Relaxed crystal structures

IrTe2 (P-1), relaxed in r2SCAN+rVV10:
{"group": "P-1", "cell": {"a": 3.971, "b": 6.71, "c": 14.524, "alpha": 97.97, "beta": 92.49, "gamma": 106.97}, "sites": [["Ir", "1a", 0, 0, 0], ["Ir", "2i", 0.1409, 0.4299, 0.5885], ["Ir", "2i", 0.4262, 0.7881, 0.2036], ["Te", "2i", 0.0528, 0.0542, 0.1841], ["Te", "2i", 0.2009, 0.4761, 0.7766], ["Te", "2i", 0.218, 0.3027, 0.4117], ["Te", "2i", 0.3693, 0.7314, 0.0179], ["Te", "2i", 0.4815, 0.8397, 0.3872]]}

IrSn2 (Fm-3m), relaxed in r2SCAN+rVV10:
{"group": "Fm-3m", "cell": {"a": 6.343}, "sites": [["Ir", "4a", 0, 0, 0], ["Sn", "8c", 0.25, 0.25, 0.25]]}

IrGa2 (Fm-3m), relaxed in r2SCAN+rVV10:
{"group": "Fm-3m", "cell": {"a": 5.859}, "sites": [["Ir", "4a", 0, 0, 0], ["Ga", "8c", 0.25, 0.25, 0.25]]}

IrGe2 (Fm-3m), relaxed in r2SCAN+rVV10:
{"group": "Fm-3m", "cell": {"a": 5.898}, "sites": [["Ir", "4a", 0, 0, 0], ["Ge", "8c", 0.25, 0.25, 0.25]]}

IrGe2 (Fm-3m), relaxed in rev-vdW-DF2:
{"group": "Fm-3m", "cell": {"a": 5.954}, "sites": [["Ir", "4a", 0, 0, 0], ["Ge", "8c", 0.25, 0.25, 0.25]]}

IrGe2 (Cmce), relaxed in r2SCAN+rVV10:
{"group": "Cmce", "cell": {"a": 11.492, "b": 5.824, "c": 5.834}, "sites": [["Ir", "8d", 0.1197, 0, 0], ["Ge", "8e", 0.25, 0.2488, 0.25], ["Ge", "8f", 0, 0.1498, 0.6494]]}

IrSi2 (Fm-3m), relaxed in r2SCAN+rVV10:
{"group": "Fm-3m", "cell": {"a": 5.667}, "sites": [["Ir", "4a", 0, 0, 0], ["Si", "8c", 0.25, 0.25, 0.25]]}

IrSi2 (P4/mmm), relaxed in r2SCAN+rVV10:
{"group": "P4/mmm", "cell": {"a": 2.933, "c": 5.208}, "sites": [["Ir", "1a", 0, 0, 0], ["Si", "2h", 0.5, 0.5, 0.2787]]}

OsSi2 (P4/mmm), relaxed in r2SCAN+rVV10:
{"group": "P4/mmm", "cell": {"a": 2.888, "c": 5.226}, "sites": [["Os", "1a", 0, 0, 0], ["Si", "2h", 0.5, 0.5, 0.2784]]}

IrAl2 (Fm-3m), relaxed in rev-vdW-DF2:
{"group": "Fm-3m", "cell": {"a": 5.871}, "sites": [["Ir", "4a", 0, 0, 0], ["Al", "8c", 0.25, 0.25, 0.25]]}

IrZn2 (I4/mmm), relaxed in r2SCAN+rVV10:
{"group": "I4/mmm", "cell": {"a": 3.063, "c": 8.586}, "sites": [["Ir", "2a", 0, 0, 0], ["Zn", "4e", 0, 0, 0.3341]]}

IrBe2 (I4/mmm), relaxed in rev-vdW-DF2:
{"group": "I4/mmm", "cell": {"a": 2.861, "c": 7.388}, "sites": [["Ir", "2a", 0, 0, 0], ["Be", "4e", 0, 0, 0.335]]}

Mg2Ir (I4/mmm), relaxed in rev-vdW-DF2:
{"group": "I4/mmm", "cell": {"a": 3.23, "c": 9.536}, "sites": [["Ir", "2a", 0, 0, 0], ["Mg", "4e", 0, 0, 0.3517]]}

IrBe2 (Cmcm), relaxed in r2SCAN+rVV10:
{"group": "Cmcm", "cell": {"a": 2.827, "b": 11.663, "c": 3.638}, "sites": [["Ir", "4c", 0, 0.1018, 0.25], ["Be", "4c", 0, 0.4348, 0.25], ["Be", "4c", 0, 0.7641, 0.25]]}

IrZn2 (Cmcm), relaxed in r2SCAN+rVV10:
{"group": "Cmcm", "cell": {"a": 2.974, "b": 13.098, "c": 4.151}, "sites": [["Ir", "4c", 0, 0.1045, 0.25], ["Zn", "4c", 0, 0.4371, 0.25], ["Zn", "4c", 0, 0.7687, 0.25]]}

IrSi2 (Cmce), relaxed in rev-vdW-DF2:
{"group": "Cmce", "cell": {"a": 11.177, "b": 5.659, "c": 5.651}, "sites": [["Ir", "8d", 0.1217, 0, 0], ["Si", "8e", 0.25, 0.25, 0.25], ["Si", "8f", 0, 0.1469, 0.6469]]}

IrBe2 (Fddd), relaxed in r2SCAN+rVV10:
{"group": "Fddd", "origin": 1, "cell": {"a": 7.195, "b": 4.147, "c": 8.089}, "sites": [["Ir", "8a", 0, 0, 0], ["Be", "16e", 0.3313, 0, 0]]}

IrZn2 (Cmmm), relaxed in r2SCAN+rVV10:
{"group": "Cmmm", "cell": {"a": 11.482, "b": 3.853, "c": 3.67}, "sites": [["Ir", "4g", 0.3453, 0, 0], ["Zn", "4h", 0.1754, 0, 0.5], ["Zn", "2c", 0.5, 0, 0.5], ["Zn", "2a", 0, 0, 0]]}

Li2Ir (P6/mmm), relaxed in r2SCAN+rVV10:
{"group": "P6/mmm", "cell": {"a": 4.322, "c": 2.42}, "sites": [["Ir", "1a", 0, 0, 0], ["Li", "2d", "1/3", "2/3", 0.5]]}
